Relaxed structures from a DFT study of Rh(cyclo[C(CHCH3)CHCHCHCH]) adsorbed on Rh(111) precovered with 3.0 I per nm²

They can include metastable forms and reference structures, such as a clean host or a free molecule. Learned potentials proposed many of the starting structures, and made any amorphous part.

A slab (C7H8I3Rh65), relaxed in rev-vdW-DF2 with the first 32 atoms held:
83
Lattice="10.7803 0 0 -5.3901 9.336 0 0 0 25" pbc="T T F"
Rh 0 1.556 6
Rh 2.695 1.556 6
Rh 5.39 1.556 6
Rh 8.085 1.556 6
Rh -1.347 3.89 6
Rh 1.347 3.89 6
Rh 4.043 3.89 6
Rh 6.738 3.89 6
Rh -2.695 6.224 6
Rh 0 6.224 6
Rh 2.695 6.224 6
Rh 5.39 6.224 6
Rh -4.043 8.558 6
Rh -1.348 8.558 6
Rh 1.348 8.558 6
Rh 4.043 8.558 6
Rh 1.347 0.778 8.2
Rh 4.043 0.778 8.2
Rh 6.738 0.778 8.2
Rh 9.433 0.778 8.2
Rh 0 3.112 8.2
Rh 2.695 3.112 8.2
Rh 5.39 3.112 8.2
Rh 8.085 3.112 8.2
Rh -1.347 5.446 8.2
Rh 1.347 5.446 8.2
Rh 4.043 5.446 8.2
Rh 6.738 5.446 8.2
Rh -2.695 7.78 8.2
Rh 0 7.78 8.2
Rh 2.695 7.78 8.2
Rh 5.39 7.78 8.2
Rh 8.077 4.666 10.345
Rh 2.7 0.001 10.361
Rh 5.393 0.006 10.378
Rh 8.079 0.023 10.384
Rh 1.35 2.333 10.366
Rh 4.054 2.328 10.425
Rh 6.731 2.328 10.392
Rh 9.427 2.324 10.383
Rh 0.001 4.676 10.359
Rh 2.69 4.673 10.364
Rh 5.382 4.668 10.352
Rh -4.036 6.999 10.413
Rh -1.351 7.006 10.377
Rh 1.339 7.007 10.4
Rh 4.034 7.008 10.364
Rh 5.388 9.333 10.363
Rh -1.272 3.849 12.478
Rh 1.343 3.903 12.518
Rh 6.66 3.88 12.479
Rh 5.401 6.24 12.544
Rh 2.652 6.256 12.549
Rh -1.357 8.553 12.515
Rh 4.042 8.566 12.517
Rh -0.023 1.563 12.552
Rh 2.708 1.575 12.552
Rh 4.019 3.875 12.553
Rh -2.717 6.198 12.615
Rh 0.002 6.22 12.582
Rh -4.046 8.524 12.553
Rh 1.359 8.591 12.563
Rh 5.365 1.569 12.78
Rh 8.103 1.591 12.782
Rh 8.061 3.986 14.5
C 1.36 9.11 14.605
C 5.474 0.508 14.695
I 1.332 0.773 14.745
I 4.002 5.529 14.744
C 7.817 0.793 14.758
C 5.734 1.896 14.923
H 4.531 0.024 14.963
I -1.376 6.257 14.962
H 1.472 8.136 15.101
H 8.782 0.487 15.173
C 7.185 2.048 15.215
H 5 2.59 15.338
C 7.708 2.913 16.242
H -1.025 2.2 16.392
H 6.946 3.481 16.798
C 8.94 2.557 17.037
H -1.473 3.429 17.594
H 8.719 1.758 17.77

A slab (C7H8I3Rh65), relaxed in rev-vdW-DF2 with the first 32 atoms held:
83
Lattice="10.7803 0 0 -5.3901 9.336 0 0 0 25" pbc="T T F"
Rh 0 1.556 6
Rh 2.695 1.556 6
Rh 5.39 1.556 6
Rh 8.085 1.556 6
Rh -1.347 3.89 6
Rh 1.347 3.89 6
Rh 4.043 3.89 6
Rh 6.738 3.89 6
Rh -2.695 6.224 6
Rh 0 6.224 6
Rh 2.695 6.224 6
Rh 5.39 6.224 6
Rh -4.043 8.558 6
Rh -1.348 8.558 6
Rh 1.348 8.558 6
Rh 4.043 8.558 6
Rh 1.347 0.778 8.2
Rh 4.043 0.778 8.2
Rh 6.738 0.778 8.2
Rh 9.433 0.778 8.2
Rh 0 3.112 8.2
Rh 2.695 3.112 8.2
Rh 5.39 3.112 8.2
Rh 8.085 3.112 8.2
Rh -1.347 5.446 8.2
Rh 1.347 5.446 8.2
Rh 4.043 5.446 8.2
Rh 6.738 5.446 8.2
Rh -2.695 7.78 8.2
Rh 0 7.78 8.2
Rh 2.695 7.78 8.2
Rh 5.39 7.78 8.2
Rh 0.003 0.011 10.395
Rh 2.685 0.012 10.373
Rh 5.377 0 10.38
Rh 8.091 0.003 10.367
Rh -1.335 2.316 10.39
Rh 1.334 2.343 10.392
Rh 4.031 2.337 10.375
Rh 6.733 2.335 10.362
Rh -2.691 4.676 10.367
Rh 0.007 4.657 10.351
Rh 2.668 4.661 10.398
Rh 5.38 4.675 10.365
Rh -4.043 7.011 10.376
Rh -1.346 7.003 10.372
Rh 1.357 7.009 10.375
Rh 4.042 7.009 10.364
Rh 5.338 1.593 12.55
Rh 8.088 1.573 12.545
Rh -1.405 3.837 12.482
Rh 4.046 3.894 12.502
Rh 6.718 3.904 12.519
Rh 0.047 6.262 12.498
Rh 1.336 8.542 12.547
Rh -4.044 8.56 12.504
Rh 2.675 1.594 12.578
Rh -2.665 6.173 12.607
Rh 2.684 6.229 12.561
Rh 5.414 6.201 12.566
Rh -1.355 8.569 12.567
Rh 4.048 8.572 12.561
Rh -0.03 1.574 12.763
Rh 1.323 3.938 12.788
Rh -0.876 5.148 14.522
C 2.215 1.862 14.611
I 6.664 0.833 14.731
C 0.929 1.141 14.688
C 1.887 3.301 14.756
I 4.1 6.964 14.757
C -0.132 2.081 14.9
I -2.165 7.431 14.949
H 0.859 0.087 14.966
H 3.101 1.461 15.12
C 0.482 3.403 15.19
H 2.64 3.976 15.174
H 9.672 1.816 15.308
C -0.008 4.306 16.201
H 1.627 5.731 16.325
H -0.868 3.92 16.773
C 0.919 5.203 16.982
H 0.348 5.96 17.537
H 1.509 4.622 17.715

A slab (C7H8I3Rh65), relaxed in rev-vdW-DF2 with the first 32 atoms held:
83
Lattice="10.7803 0 0 -5.3901 9.336 0 0 0 25" pbc="T T F"
Rh 0 1.556 6
Rh 2.695 1.556 6
Rh 5.39 1.556 6
Rh 8.085 1.556 6
Rh -1.347 3.89 6
Rh 1.347 3.89 6
Rh 4.043 3.89 6
Rh 6.738 3.89 6
Rh -2.695 6.224 6
Rh 0 6.224 6
Rh 2.695 6.224 6
Rh 5.39 6.224 6
Rh -4.043 8.558 6
Rh -1.348 8.558 6
Rh 1.348 8.558 6
Rh 4.043 8.558 6
Rh 1.347 0.778 8.2
Rh 4.043 0.778 8.2
Rh 6.738 0.778 8.2
Rh 9.433 0.778 8.2
Rh 0 3.112 8.2
Rh 2.695 3.112 8.2
Rh 5.39 3.112 8.2
Rh 8.085 3.112 8.2
Rh -1.347 5.446 8.2
Rh 1.347 5.446 8.2
Rh 4.043 5.446 8.2
Rh 6.738 5.446 8.2
Rh -2.695 7.78 8.2
Rh 0 7.78 8.2
Rh 2.695 7.78 8.2
Rh 5.39 7.78 8.2
Rh -2.695 4.669 10.335
Rh 10.754 0 10.388
Rh -1.346 2.344 10.385
Rh 1.345 2.336 10.359
Rh 4.037 2.342 10.368
Rh 6.735 2.336 10.369
Rh 0.002 4.67 10.378
Rh 2.684 4.69 10.393
Rh 5.378 4.682 10.375
Rh -1.341 7.003 10.372
Rh 1.346 7.001 10.408
Rh 4.038 7 10.4
Rh 6.713 7.005 10.361
Rh -2.705 9.334 10.365
Rh 0.005 9.333 10.356
Rh 2.695 9.323 10.383
Rh 2.695 1.556 12.543
Rh 8.079 1.574 12.51
Rh 6.703 3.843 12.51
Rh 4.035 3.888 12.505
Rh -2.707 6.293 12.462
Rh -4.052 8.566 12.498
Rh -1.378 8.556 12.546
Rh 1.32 8.578 12.545
Rh -0.042 1.554 12.563
Rh 5.393 1.587 12.551
Rh -1.388 3.883 12.598
Rh 1.349 3.894 12.557
Rh -0.019 6.218 12.565
Rh 2.689 6.221 12.717
Rh 4.045 8.558 12.7
Rh 5.442 6.174 12.758
Rh 7.311 5.195 14.529
C 3.435 5.969 14.736
C 2.522 7.075 14.716
C 4.694 7.979 14.713
C 3.303 8.33 14.712
I 5.15 0.162 14.784
I 1.413 2.168 14.763
C 4.819 6.502 14.811
I -0.897 5.145 14.993
H 3.173 4.987 15.132
H 1.503 7.027 15.096
H 5.484 8.63 15.095
H 2.906 9.269 15.097
C 5.829 5.921 15.707
H 5.005 3.907 15.923
H 6.364 6.698 16.284
C 5.459 4.701 16.534
H 6.339 4.278 17.044
H 4.735 4.977 17.325

A slab (C7H8I3Rh65), relaxed in rev-vdW-DF2 with the first 32 atoms held:
83
Lattice="10.7803 0 0 -5.3901 9.336 0 0 0 25" pbc="T T F"
Rh 0 1.556 6
Rh 2.695 1.556 6
Rh 5.39 1.556 6
Rh 8.085 1.556 6
Rh -1.347 3.89 6
Rh 1.347 3.89 6
Rh 4.043 3.89 6
Rh 6.738 3.89 6
Rh -2.695 6.224 6
Rh 0 6.224 6
Rh 2.695 6.224 6
Rh 5.39 6.224 6
Rh -4.043 8.558 6
Rh -1.348 8.558 6
Rh 1.348 8.558 6
Rh 4.043 8.558 6
Rh 1.347 0.778 8.2
Rh 4.043 0.778 8.2
Rh 6.738 0.778 8.2
Rh 9.433 0.778 8.2
Rh 0 3.112 8.2
Rh 2.695 3.112 8.2
Rh 5.39 3.112 8.2
Rh 8.085 3.112 8.2
Rh -1.347 5.446 8.2
Rh 1.347 5.446 8.2
Rh 4.043 5.446 8.2
Rh 6.738 5.446 8.2
Rh -2.695 7.78 8.2
Rh 0 7.78 8.2
Rh 2.695 7.78 8.2
Rh 5.39 7.78 8.2
Rh 2.693 0.002 10.376
Rh 10.765 0.003 10.366
Rh 1.355 2.344 10.356
Rh 4.054 2.33 10.374
Rh 6.728 2.324 10.385
Rh 9.423 2.333 10.352
Rh -2.695 4.669 10.37
Rh 0.001 4.675 10.385
Rh 2.699 4.673 10.371
Rh 5.4 4.664 10.401
Rh -1.343 7.015 10.369
Rh 1.351 7.017 10.389
Rh 4.03 7.009 10.386
Rh 6.732 7.005 10.36
Rh -0.002 9.334 10.38
Rh 2.673 9.323 10.393
Rh 8.065 1.535 12.478
Rh 0.013 1.567 12.524
Rh 2.661 1.562 12.495
Rh -2.706 6.226 12.51
Rh -0.017 6.221 12.499
Rh 5.405 6.215 12.532
Rh -4.045 8.563 12.546
Rh 5.388 1.547 12.601
Rh -1.318 3.907 12.561
Rh 1.33 3.876 12.566
Rh 4.069 3.879 12.575
Rh 6.735 3.883 12.594
Rh 2.697 6.237 12.567
Rh -1.387 8.564 12.627
Rh 4.001 8.585 12.602
Rh 1.324 8.535 12.806
C 4.066 0.232 14.624
C 5.329 0.99 14.652
Rh 9.146 1.115 14.689
C 0.424 8.001 14.737
C -1.039 8.158 14.679
I 2.709 4.587 14.756
H 3.112 0.672 14.927
I 8.268 3.632 14.891
I 5.528 8.434 14.877
C 1.017 9.318 14.886
H -1.721 7.4 15.069
H 5.369 1.941 15.196
H 0.872 7.101 15.162
C 7.551 0.265 15.77
H 2.896 7.562 16.083
H 7.304 1.146 16.388
C 2.599 8.449 16.66
H 1.77 8.149 17.329
H 3.446 8.74 17.298

A slab (I3Rh64), relaxed in rev-vdW-DF2 with the first 32 atoms held:
67
Lattice="10.7803 0 0 -5.3901 9.336 0 0 0 25" pbc="T T F"
Rh 0 1.556 6
Rh 2.695 1.556 6
Rh 5.39 1.556 6
Rh 8.085 1.556 6
Rh -1.347 3.89 6
Rh 1.347 3.89 6
Rh 4.043 3.89 6
Rh 6.738 3.89 6
Rh -2.695 6.224 6
Rh 0 6.224 6
Rh 2.695 6.224 6
Rh 5.39 6.224 6
Rh -4.043 8.558 6
Rh -1.348 8.558 6
Rh 1.348 8.558 6
Rh 4.043 8.558 6
Rh 1.347 0.778 8.2
Rh 4.043 0.778 8.2
Rh 6.738 0.778 8.2
Rh 9.433 0.778 8.2
Rh 0 3.112 8.2
Rh 2.695 3.112 8.2
Rh 5.39 3.112 8.2
Rh 8.085 3.112 8.2
Rh -1.347 5.446 8.2
Rh 1.347 5.446 8.2
Rh 4.043 5.446 8.2
Rh 6.738 5.446 8.2
Rh -2.695 7.78 8.2
Rh 0 7.78 8.2
Rh 2.695 7.78 8.2
Rh 5.39 7.78 8.2
Rh 0.003 0.001 10.366
Rh 2.695 0.001 10.378
Rh -1.341 2.338 10.368
Rh 1.344 2.337 10.371
Rh 4.03 2.341 10.392
Rh 6.731 2.341 10.355
Rh 0.003 4.675 10.368
Rh 2.693 4.67 10.371
Rh 5.381 4.675 10.366
Rh 8.078 4.679 10.369
Rh -4.045 7.006 10.407
Rh -1.352 7.006 10.366
Rh 1.348 6.993 10.383
Rh 4.04 7.003 10.372
Rh -0.015 9.333 10.367
Rh 2.69 9.332 10.356
Rh 5.403 1.557 12.522
Rh 8.061 1.562 12.519
Rh -1.363 3.876 12.514
Rh 1.323 3.9 12.529
Rh 6.753 3.868 12.525
Rh 1.358 8.586 12.515
Rh 4.004 8.582 12.526
Rh -0.066 1.589 12.56
Rh 2.728 1.577 12.562
Rh 4.053 3.848 12.562
Rh -2.717 6.202 12.573
Rh 0.014 6.206 12.575
Rh 5.412 6.235 12.559
Rh 2.655 6.254 12.564
Rh -4.068 8.541 12.554
Rh -1.327 8.577 12.575
I 1.289 0.84 14.701
I 4.028 5.45 14.705
I -1.324 6.962 14.734
